Relaxed structures from a DFT study of Y on Si's site in SiC (P63mc)

They can include metastable forms and reference structures, such as a clean host or a free molecule. Learned potentials proposed many of the starting structures, and made any amorphous part.

A periodic cell (C200Si199Y, net moment 1 μB), relaxed in DD-r2SCAN (15.1% exact exchange):
400
Lattice="15.3472 0 0 -7.6736 13.291 0 0 0 20.0951" pbc="T T T"
Si 1.534 7.976 0
Si 4.604 7.976 -0.001
Si 7.674 7.976 0
Si -3.07 10.637 0.027
C 3.044 0.027 1.845
C 6.164 0.027 1.845
C 9.212 0.003 1.879
C 12.277 0.001 1.881
C 15.343 0.003 1.879
C 1.526 2.666 1.874
C 4.604 2.665 1.88
C 7.682 2.666 1.874
C 10.744 2.658 1.88
C 13.811 2.658 1.88
C -0.002 5.313 1.878
C 3.068 5.318 1.882
C 6.14 5.318 1.882
C 9.209 5.313 1.878
C 12.277 5.312 1.88
C -1.533 7.954 1.858
C 1.534 7.975 1.885
C 4.604 7.976 1.883
C 7.674 7.975 1.885
C 10.741 7.954 1.858
C 0.02 10.641 1.859
C 3.074 10.636 1.878
C 6.134 10.636 1.878
C 9.188 10.641 1.859
C -3.07 10.646 1.97
Si -3.07 12.496 2.416
Si -0.004 1.774 2.508
Si 3.058 1.794 2.497
Si 6.15 1.794 2.497
Si 9.212 1.774 2.508
Si 12.277 1.772 2.51
Si -1.536 4.429 2.511
Si 1.531 4.434 2.509
Si 4.604 4.438 2.51
Si 7.677 4.434 2.509
Si 10.743 4.429 2.511
Si -3.07 7.085 2.506
Si 0.002 7.079 2.515
Si 3.069 7.09 2.513
Si 6.138 7.09 2.513
Si 9.206 7.079 2.515
Si -4.673 9.706 2.5
Si -1.466 9.706 2.5
Si 1.547 9.749 2.513
Si 4.604 9.749 2.511
Si 7.661 9.749 2.513
Si -6.145 12.405 2.496
Si 0.005 12.405 2.496
Si 3.072 12.405 2.509
Si 6.136 12.405 2.509
C -3.07 12.891 4.248
C -4.855 9.588 4.311
C -1.285 9.588 4.311
C -0.003 1.77 4.401
C 3.046 1.831 4.392
C 6.162 1.831 4.392
C 9.211 1.77 4.401
C 12.277 1.769 4.401
C -1.535 4.422 4.402
C 1.537 4.43 4.399
C 4.604 4.441 4.4
C 7.671 4.43 4.399
C 10.742 4.422 4.402
C 0.026 7.037 4.404
C 9.181 7.037 4.404
C -3.07 7.083 4.397
C 3.074 7.086 4.402
C 6.134 7.086 4.402
C 1.589 9.746 4.403
C 4.604 9.745 4.401
C 7.618 9.746 4.403
C -6.132 12.397 4.394
C -0.007 12.397 4.394
C 3.072 12.404 4.401
C 6.136 12.404 4.401
Y -3.07 10.749 4.876
Si 12.277 0.001 5.024
Si 2.999 0.09 5.042
Si 6.209 0.09 5.042
Si 1.512 2.68 5.028
Si 4.604 2.682 5.024
Si 7.696 2.68 5.028
Si 10.747 2.655 5.024
Si 13.808 2.655 5.024
Si 0.006 5.297 5.027
Si 3.068 5.319 5.023
Si 6.14 5.319 5.023
Si 9.202 5.297 5.027
Si 12.277 5.312 5.023
Si -1.498 7.932 5.018
Si 10.706 7.932 5.018
Si 1.54 7.967 5.021
Si 4.604 7.974 5.023
Si 7.667 7.967 5.021
Si 0.053 10.6 5.02
Si 3.09 10.632 5.027
Si 6.118 10.632 5.027
Si 9.155 10.6 5.02
Si 1.541 13.288 5.024
Si 7.666 13.288 5.024
C 1.531 2.657 6.911
C 4.604 2.659 6.906
C 7.677 2.657 6.911
C 10.743 2.655 6.909
C 13.812 2.655 6.909
C 0 5.308 6.912
C 3.069 5.315 6.907
C 6.139 5.315 6.907
C 9.208 5.308 6.912
C 12.277 5.312 6.909
C -1.534 7.967 6.91
C 1.535 7.972 6.908
C 4.604 7.973 6.908
C 7.673 7.972 6.908
C 10.742 7.967 6.91
C 0.002 10.63 6.91
C 3.073 10.633 6.912
C 6.134 10.633 6.912
C 9.206 10.63 6.91
C -4.606 13.289 6.912
C -1.534 13.289 6.912
C 1.534 13.288 6.908
C 4.604 13.289 6.909
C 7.673 13.288 6.908
C -3.07 10.628 7.128
Si 1.528 0.886 7.546
Si 4.604 0.888 7.541
Si 7.68 0.886 7.546
Si 10.744 0.884 7.538
Si 13.811 0.884 7.538
Si -0.004 3.542 7.543
Si 3.067 3.545 7.537
Si 6.141 3.545 7.537
Si 9.211 3.543 7.543
Si 12.277 3.543 7.537
Si -1.535 6.2 7.539
Si 1.533 6.201 7.537
Si 4.604 6.202 7.536
Si 7.675 6.201 7.537
Si 10.742 6.2 7.539
Si -0.003 8.856 7.539
Si 3.069 8.859 7.537
Si 6.139 8.859 7.537
Si 9.211 8.856 7.539
Si 1.536 11.514 7.54
Si 4.604 11.518 7.543
Si 7.672 11.514 7.54
Si -3.07 8.857 7.568
Si -4.605 11.507 7.58
Si -1.534 11.507 7.58
C 1.532 0.887 9.431
C 4.604 0.883 9.431
C 7.676 0.887 9.431
C 10.743 0.884 9.427
C 13.812 0.884 9.427
C -0.001 3.542 9.431
C 3.069 3.543 9.427
C 6.139 3.543 9.427
C 9.209 3.542 9.431
C 12.277 3.542 9.428
C -1.534 6.197 9.43
C 1.534 6.201 9.427
C 4.604 6.201 9.426
C 7.673 6.201 9.427
C 10.741 6.197 9.43
C -0.002 8.86 9.433
C 3.069 8.859 9.428
C 6.139 8.859 9.428
C 9.21 8.86 9.433
C 1.538 11.517 9.43
C 4.604 11.518 9.431
C 7.67 11.517 9.43
C -3.07 8.834 9.46
C -4.626 11.53 9.464
C -1.514 11.53 9.464
Si 4.604 2.657 10.049
Si 10.743 2.656 10.049
Si 13.811 2.656 10.049
Si 0 5.315 10.049
Si 3.069 5.316 10.047
Si 6.139 5.316 10.047
Si 9.208 5.315 10.049
Si 12.277 5.314 10.049
Si 1.533 7.974 10.049
Si 4.604 7.973 10.047
Si 7.675 7.974 10.049
Si -3.07 10.629 10.04
Si 3.07 10.631 10.049
Si 6.137 10.631 10.049
Si 4.604 13.289 10.049
Si 3.064 0.002 10.063
Si 6.144 0.002 10.063
Si 1.534 2.659 10.05
Si 7.674 2.659 10.05
Si -1.535 7.967 10.06
Si 10.742 7.967 10.06
Si 0.007 10.632 10.062
Si 9.201 10.632 10.062
Si 1.536 13.289 10.05
Si 7.672 13.289 10.05
C 0 -0.001 11.933
C 3.069 0.004 11.942
C 6.139 0.004 11.942
C 9.208 -0.001 11.933
C 12.277 -0.001 11.932
C -1.535 2.657 11.932
C 1.535 2.658 11.933
C 4.604 2.659 11.933
C 7.673 2.658 11.933
C 10.743 2.657 11.932
C -3.07 5.315 11.934
C 0.001 5.316 11.934
C 3.069 5.316 11.931
C 6.138 5.316 11.931
C 9.207 5.316 11.934
C -1.531 7.971 11.943
C 1.535 7.973 11.934
C 4.604 7.973 11.932
C 7.672 7.973 11.934
C 10.739 7.971 11.943
C -3.07 10.632 11.934
C 0.004 10.63 11.943
C 3.069 10.631 11.934
C 6.138 10.631 11.934
C 9.204 10.63 11.943
Si 0 1.772 12.56
Si 3.07 1.774 12.565
Si 6.138 1.774 12.565
Si 9.208 1.772 12.56
Si 12.277 1.771 12.56
Si -1.535 4.43 12.56
Si 1.535 4.431 12.56
Si 4.604 4.431 12.559
Si 7.673 4.431 12.56
Si 10.742 4.43 12.56
Si -3.07 7.088 12.564
Si 0.001 7.088 12.565
Si 3.07 7.088 12.56
Si 6.138 7.088 12.56
Si 9.206 7.088 12.565
Si -4.604 9.746 12.563
Si -1.536 9.746 12.563
Si 1.536 9.744 12.565
Si 4.604 9.745 12.56
Si 7.672 9.744 12.565
Si -6.139 12.404 12.564
Si -3.07 12.403 12.563
Si 0 12.404 12.564
Si 3.07 12.403 12.56
Si 6.138 12.403 12.56
C 0 1.773 14.449
C 9.208 1.773 14.449
C 12.277 1.772 14.449
C -1.534 4.43 14.449
C 1.535 4.431 14.449
C 4.604 4.432 14.449
C 7.673 4.431 14.449
C 10.742 4.43 14.449
C 4.604 9.746 14.45
C 3.07 12.404 14.449
C 6.138 12.404 14.449
C 3.069 1.774 14.453
C 6.138 1.774 14.453
C -3.07 7.088 14.453
C 0.001 7.089 14.454
C 3.07 7.089 14.45
C 6.138 7.089 14.45
C 9.207 7.089 14.454
C -4.604 9.747 14.454
C -1.535 9.747 14.454
C 1.535 9.746 14.454
C 7.672 9.746 14.454
C -6.14 12.405 14.452
C -3.07 12.405 14.453
C 0 12.405 14.452
Si -0.002 0 15.067
Si 3.069 0 15.071
Si 6.139 0 15.071
Si 9.209 0 15.067
Si 12.277 0 15.068
Si -1.535 2.658 15.068
Si 1.534 2.66 15.068
Si 4.604 2.661 15.07
Si 7.674 2.66 15.068
Si 10.743 2.658 15.068
Si -3.07 5.316 15.069
Si 0 5.317 15.07
Si 3.069 5.317 15.07
Si 6.138 5.317 15.07
Si 9.207 5.317 15.07
Si -4.604 7.975 15.073
Si -1.535 7.975 15.073
Si 1.535 7.974 15.072
Si 4.604 7.974 15.071
Si 7.672 7.974 15.072
Si -6.139 10.633 15.072
Si -3.07 10.633 15.072
Si 0 10.633 15.072
Si 3.07 10.632 15.07
Si 6.138 10.632 15.07
C 9.211 0.001 16.949
C 15.344 0.001 16.949
C 3.068 0.001 16.956
C 6.14 0.001 16.956
C 12.277 0.001 16.952
C -1.536 2.659 16.952
C 1.534 2.661 16.951
C 4.604 2.662 16.953
C 7.674 2.661 16.951
C 10.743 2.659 16.952
C -3.07 5.315 16.951
C 0 5.317 16.952
C 3.069 5.318 16.954
C 6.139 5.318 16.954
C 9.208 5.317 16.952
C -4.603 7.976 16.958
C -1.536 7.976 16.958
C 1.535 7.975 16.955
C 4.604 7.975 16.955
C 7.672 7.975 16.955
C -6.139 10.634 16.957
C -3.07 10.634 16.957
C -0.001 10.634 16.957
C 3.07 10.633 16.953
C 6.137 10.633 16.953
Si 1.53 0.89 17.573
Si 4.604 0.89 17.576
Si 7.678 0.89 17.573
Si 10.744 0.887 17.579
Si 13.811 0.887 17.579
Si -0.002 3.546 17.579
Si 3.068 3.547 17.58
Si 6.139 3.547 17.58
Si 9.21 3.546 17.579
Si 12.277 3.545 17.58
Si -1.536 6.201 17.578
Si 1.534 6.203 17.583
Si 4.604 6.204 17.583
Si 7.674 6.203 17.583
Si 10.744 6.201 17.578
Si -3.07 8.866 17.588
Si 0.001 8.861 17.582
Si 3.069 8.861 17.583
Si 6.138 8.861 17.583
Si 9.207 8.861 17.582
Si -4.602 11.518 17.584
Si -1.537 11.518 17.584
Si 1.537 11.521 17.577
Si 4.604 11.52 17.58
Si 7.671 11.521 17.577
C 1.525 0.893 19.459
C 4.604 0.891 19.464
C 7.683 0.893 19.459
C 10.745 0.888 19.469
C 13.81 0.888 19.469
C -0.003 3.546 19.468
C 3.068 3.547 19.471
C 6.14 3.547 19.471
C 9.211 3.546 19.468
C 12.277 3.544 19.47
C -1.536 6.198 19.464
C 1.533 6.204 19.473
C 4.604 6.204 19.473
C 7.674 6.204 19.473
C 10.744 6.198 19.464
C -3.07 8.868 19.485
C 0.001 8.861 19.47
C 3.069 8.862 19.473
C 6.139 8.862 19.473
C 9.207 8.861 19.47
C -4.603 11.52 19.48
C -1.537 11.52 19.48
C 1.54 11.523 19.464
C 4.604 11.521 19.469
C 7.668 11.523 19.464
Si 3.057 0.012 20.065
Si 6.151 0.012 20.065
Si 9.213 0.002 20.087
Si 12.277 0.001 20.091
Si 15.342 0.002 20.087
Si -1.536 2.659 20.091
Si 1.529 2.663 20.086
Si 4.604 2.663 20.088
Si 7.679 2.663 20.086
Si 10.744 2.659 20.091
Si -3.07 5.315 20.091
Si -0.002 5.317 20.09
Si 3.068 5.319 20.093
Si 6.14 5.319 20.093
Si 9.21 5.317 20.09
Si -1.533 7.967 20.084
Si 10.741 7.967 20.084
Si 0.009 10.636 20.082
Si 3.071 10.635 20.09
Si 6.136 10.635 20.09
Si 9.198 10.636 20.082

A periodic cell (C200Si199Y, charge -1), relaxed in DD-r2SCAN (15.1% exact exchange):
400
Lattice="15.3472 0 0 -7.6736 13.291 0 0 0 20.0951" pbc="T T T"
Si 0 0 0.001
Si 3.069 0 0.002
Si 6.138 0 0.001
Si 9.209 0.001 -0.001
Si 12.276 0.001 -0.001
Si -1.537 2.659 0.002
Si 1.535 2.658 0.001
Si 4.604 2.658 0.001
Si 7.675 2.659 0.002
Si 10.743 2.659 0
Si -3.07 5.316 0
Si -0.002 5.317 -0.001
Si 6.14 5.317 -0.001
Si 9.208 5.316 0
Si -4.604 7.973 0.002
Si -1.535 7.974 -0.001
Si 7.674 7.974 -0.001
Si -6.139 10.633 0.001
Si -3.07 10.633 0.001
C 0 -0.001 1.884
C 3.069 0 1.884
C 6.138 -0.001 1.884
C 9.21 0.001 1.881
C 12.276 0.001 1.881
C -1.536 2.659 1.883
C 1.535 2.659 1.884
C 4.603 2.659 1.884
C 7.675 2.659 1.883
C 10.743 2.659 1.883
C -3.07 5.317 1.883
C -0.001 5.318 1.881
C 3.069 5.319 1.878
C 6.14 5.318 1.88
C 9.208 5.317 1.883
C -4.604 7.973 1.883
C -1.535 7.973 1.881
C 1.535 7.975 1.88
C 4.604 7.975 1.88
C 7.673 7.973 1.881
C -6.14 10.634 1.884
C -3.069 10.634 1.884
C 0.002 10.632 1.878
C 3.069 10.633 1.88
C 6.136 10.632 1.878
Si -0.002 1.773 2.511
Si 3.069 1.769 2.517
Si 6.14 1.773 2.511
Si 9.208 1.772 2.513
Si 12.277 1.772 2.513
Si -1.535 4.431 2.513
Si 1.535 4.434 2.507
Si 4.604 4.434 2.507
Si 7.673 4.431 2.513
Si 10.743 4.431 2.513
Si -3.07 7.089 2.513
Si 0 7.089 2.51
Si 3.069 7.09 2.509
Si 6.138 7.089 2.51
Si 9.208 7.089 2.513
Si -4.604 9.745 2.511
Si -1.532 9.746 2.507
Si 1.535 9.747 2.509
Si 4.603 9.747 2.509
Si 7.67 9.746 2.507
Si -6.136 12.407 2.517
Si -3.073 12.407 2.517
Si 0.002 12.403 2.507
Si 3.069 12.405 2.51
Si 6.136 12.403 2.507
C -0.002 1.773 4.396
C 3.069 1.769 4.407
C 6.14 1.773 4.396
C 9.208 1.772 4.402
C 12.277 1.772 4.402
C -1.535 4.431 4.402
C 1.535 4.438 4.39
C 4.604 4.438 4.39
C 7.673 4.431 4.402
C 10.743 4.431 4.403
C -3.069 7.089 4.402
C 0.001 7.09 4.397
C 3.069 7.091 4.398
C 6.137 7.09 4.397
C 9.208 7.089 4.402
C -4.604 9.745 4.396
C -1.528 9.743 4.39
C 1.536 9.746 4.398
C 4.602 9.746 4.398
C 7.667 9.743 4.39
C -6.137 12.407 4.407
C -3.072 12.407 4.407
C 0.006 12.401 4.39
C 3.069 12.404 4.397
C 6.132 12.401 4.39
Si -1.534 2.658 5.025
Si 1.534 2.668 5.011
Si 4.605 2.668 5.011
Si 7.672 2.658 5.025
Si 10.743 2.658 5.025
Si -3.069 5.317 5.025
Si 0.001 5.319 5.02
Si 3.069 5.32 5.019
Si 6.137 5.319 5.02
Si 9.207 5.317 5.025
Si -4.604 7.976 5.025
Si -1.532 7.975 5.02
Si 1.535 7.975 5.021
Si 4.603 7.975 5.021
Si 7.671 7.975 5.02
Si -3.062 10.627 5.011
Si 0.002 10.631 5.019
Si 3.069 10.632 5.021
Si 6.136 10.631 5.019
Si 9.2 10.627 5.011
Si -1.526 13.287 5.011
Si 1.536 13.289 5.02
Si 4.602 13.289 5.02
Si 7.664 13.287 5.011
Si 3.069 0 5.061
C -1.535 2.659 6.909
C 1.53 2.684 6.876
C 4.608 2.684 6.876
C 7.674 2.659 6.909
C 10.743 2.658 6.907
C -3.069 5.317 6.907
C -0.001 5.323 6.901
C 3.069 5.322 6.902
C 6.139 5.323 6.901
C 9.208 5.317 6.907
C -4.604 7.974 6.909
C -1.53 7.971 6.901
C 1.536 7.976 6.904
C 4.603 7.976 6.904
C 7.668 7.971 6.901
C -3.05 10.617 6.876
C 0.004 10.631 6.902
C 3.069 10.632 6.904
C 6.134 10.631 6.902
C 9.188 10.617 6.876
C -1.511 13.282 6.876
C 1.54 13.289 6.901
C 4.598 13.289 6.901
C 7.649 13.282 6.876
C 3.069 0 6.977
Si 1.468 0.925 7.515
Si 4.67 0.925 7.515
Si 7.683 0.883 7.538
Si 10.743 0.884 7.535
Si 13.803 0.883 7.538
Si 3.069 3.545 7.524
Si 9.208 3.545 7.538
Si 12.277 3.545 7.538
Si -0.002 3.555 7.538
Si 6.14 3.555 7.538
Si -1.533 6.204 7.535
Si 1.534 6.204 7.534
Si 4.604 6.204 7.534
Si 7.671 6.204 7.535
Si 10.743 6.202 7.538
Si -3.062 8.854 7.538
Si 0.001 8.86 7.534
Si 3.069 8.861 7.534
Si 6.137 8.86 7.534
Si 9.2 8.854 7.538
Si -4.604 11.443 7.515
Si -1.535 11.519 7.524
Si 1.536 11.518 7.534
Si 4.603 11.518 7.534
Si 7.673 11.519 7.524
C 1.241 1.056 9.308
C 4.897 1.056 9.308
C -4.604 11.181 9.308
C 7.739 0.885 9.427
C 10.743 0.887 9.424
C 13.747 0.885 9.427
C 3.069 3.54 9.417
C 9.214 3.548 9.426
C 12.271 3.548 9.426
C -0.032 3.602 9.427
C 6.171 3.602 9.427
C -1.536 6.202 9.424
C 1.535 6.207 9.425
C 4.603 6.207 9.425
C 7.674 6.202 9.424
C 10.743 6.196 9.426
C -3.036 8.805 9.427
C 9.175 8.805 9.427
C 0.004 8.859 9.425
C 3.069 8.861 9.425
C 6.134 8.859 9.425
C -1.539 11.521 9.417
C 1.538 11.516 9.425
C 4.6 11.516 9.425
C 7.677 11.521 9.417
Y 3.069 0 9.961
Si 6.197 0.024 10.03
Si 15.288 0.024 10.03
Si 1.484 2.697 10.03
Si 4.654 2.697 10.03
Si 7.681 2.663 10.042
Si 10.743 2.658 10.045
Si 13.804 2.663 10.042
Si -3.069 5.317 10.045
Si -0.01 5.338 10.049
Si 3.069 5.314 10.043
Si 6.149 5.338 10.049
Si 9.208 5.317 10.045
Si -1.522 7.956 10.049
Si 1.537 7.976 10.046
Si 4.601 7.976 10.046
Si 7.66 7.956 10.049
Si 10.743 7.966 10.042
Si -3.061 10.57 10.03
Si -0.003 10.634 10.043
Si 3.069 10.63 10.046
Si 6.141 10.634 10.043
Si 9.2 10.57 10.03
Si 1.558 13.289 10.049
Si 4.581 13.289 10.049
C -0.001 0 11.93
C 6.139 0 11.93
C -1.536 2.659 11.931
C 1.534 2.659 11.93
C 4.604 2.659 11.93
C 7.674 2.659 11.931
C 10.743 2.658 11.931
C -3.069 5.317 11.931
C 0 5.322 11.936
C 3.069 5.316 11.931
C 6.138 5.322 11.936
C 9.208 5.317 11.931
C -4.604 7.974 11.931
C -1.53 7.972 11.936
C 1.535 7.975 11.932
C 4.603 7.975 11.932
C 7.668 7.972 11.936
C -6.139 10.632 11.93
C -3.069 10.632 11.93
C -0.001 10.633 11.931
C 3.069 10.632 11.932
C 6.139 10.633 11.931
C 1.539 13.288 11.936
C 4.599 13.288 11.936
C 3.069 0 12.21
Si 0.003 1.771 12.559
Si 3.069 1.774 12.607
Si 6.135 1.771 12.559
Si 9.207 1.771 12.558
Si 12.278 1.771 12.558
Si -1.534 4.43 12.558
Si 1.534 4.428 12.559
Si 4.605 4.428 12.559
Si 7.672 4.43 12.558
Si 10.743 4.431 12.557
Si -3.069 7.09 12.558
Si 0.001 7.09 12.565
Si 3.069 7.088 12.558
Si 6.137 7.09 12.565
Si 9.208 7.09 12.558
Si -1.538 9.747 12.559
Si 1.533 9.748 12.558
Si 4.605 9.748 12.558
Si 7.676 9.747 12.559
Si -4.604 9.751 12.559
Si -6.141 12.404 12.607
Si -3.068 12.404 12.607
Si -0.002 12.407 12.559
Si 3.069 12.404 12.565
Si 6.14 12.407 12.559
C 10.743 4.431 14.449
C 0.002 1.771 14.456
C 3.069 1.804 14.495
C 6.136 1.771 14.456
C 9.208 1.772 14.451
C 12.278 1.772 14.451
C -1.535 4.43 14.451
C 1.532 4.434 14.453
C 4.606 4.434 14.453
C 7.673 4.43 14.451
C -3.07 7.089 14.451
C 0.001 7.089 14.455
C 3.069 7.089 14.451
C 6.138 7.089 14.455
C 9.208 7.089 14.451
C -4.604 9.75 14.456
C -1.533 9.743 14.453
C 1.535 9.747 14.451
C 4.604 9.747 14.451
C 7.671 9.743 14.453
C -6.166 12.39 14.495
C -3.043 12.39 14.495
C 0.004 12.405 14.453
C 3.069 12.404 14.455
C 6.134 12.405 14.453
Si 3.069 0 15.056
Si 9.209 0 15.071
Si 12.277 0 15.071
Si -1.533 2.657 15.071
Si 1.533 2.666 15.086
Si 4.606 2.666 15.086
Si 7.671 2.657 15.071
Si 10.743 2.658 15.069
Si -3.07 5.317 15.069
Si 0 5.317 15.071
Si 3.069 5.317 15.07
Si 6.139 5.317 15.071
Si 9.208 5.317 15.069
Si -4.604 7.977 15.071
Si -1.535 7.974 15.071
Si 1.535 7.975 15.07
Si 4.603 7.975 15.07
Si 7.673 7.974 15.071
Si -3.064 10.628 15.086
Si 0 10.633 15.07
Si 3.069 10.632 15.07
Si 6.139 10.633 15.07
Si 9.202 10.628 15.086
Si -1.527 13.289 15.086
Si 7.666 13.289 15.086
C 3.069 0 16.957
C 6.144 0.003 16.968
C 9.208 0.001 16.957
C 12.277 0.001 16.957
C 15.341 0.003 16.968
C -1.536 2.659 16.958
C 1.529 2.662 16.968
C 4.609 2.662 16.968
C 7.675 2.659 16.958
C 10.743 2.659 16.955
C -3.07 5.316 16.955
C -0.001 5.316 16.957
C 3.069 5.316 16.956
C 6.14 5.316 16.957
C 9.209 5.316 16.955
C -4.604 7.973 16.958
C -1.536 7.974 16.957
C 1.535 7.975 16.955
C 4.604 7.975 16.955
C 7.674 7.974 16.957
C -3.069 10.627 16.968
C 0 10.633 16.956
C 3.069 10.633 16.955
C 6.139 10.633 16.956
C 9.208 10.627 16.968
Si 1.536 0.886 17.586
Si 4.603 0.886 17.586
Si 7.675 0.888 17.589
Si 10.743 0.887 17.583
Si 13.81 0.888 17.589
Si -0.003 3.545 17.589
Si 3.069 3.544 17.587
Si 6.141 3.545 17.589
Si 9.209 3.545 17.583
Si 12.277 3.545 17.583
Si -1.536 6.202 17.583
Si 1.534 6.202 17.582
Si 4.604 6.202 17.582
Si 7.674 6.202 17.583
Si 10.743 6.202 17.583
Si -3.07 8.858 17.589
Si -0.001 8.861 17.582
Si 3.069 8.861 17.583
Si 6.139 8.861 17.582
Si 9.209 8.858 17.589
Si -4.604 11.52 17.586
Si -1.535 11.519 17.587
Si 1.534 11.52 17.582
Si 4.604 11.52 17.582
Si 7.673 11.519 17.587
C 1.535 0.886 19.477
C 4.604 0.886 19.477
C 7.675 0.888 19.478
C 10.743 0.887 19.473
C 13.811 0.888 19.478
C -0.002 3.545 19.478
C 3.069 3.545 19.476
C 6.14 3.545 19.478
C 9.209 3.545 19.474
C 12.277 3.545 19.474
C -1.536 6.202 19.473
C 1.534 6.203 19.472
C 4.605 6.203 19.472
C 7.674 6.202 19.473
C 10.743 6.202 19.474
C -3.07 8.859 19.478
C -0.001 8.86 19.472
C 3.069 8.861 19.472
C 6.139 8.86 19.472
C 9.208 8.859 19.478
C -4.604 11.519 19.477
C -1.534 11.519 19.477
C 1.535 11.52 19.472
C 4.603 11.52 19.472
C 7.673 11.519 19.477
Si 3.069 5.318 20.092
Si 1.534 7.975 20.092
Si 4.604 7.975 20.092
Si 0.001 10.633 20.092
Si 3.069 10.633 20.092
Si 6.138 10.633 20.092
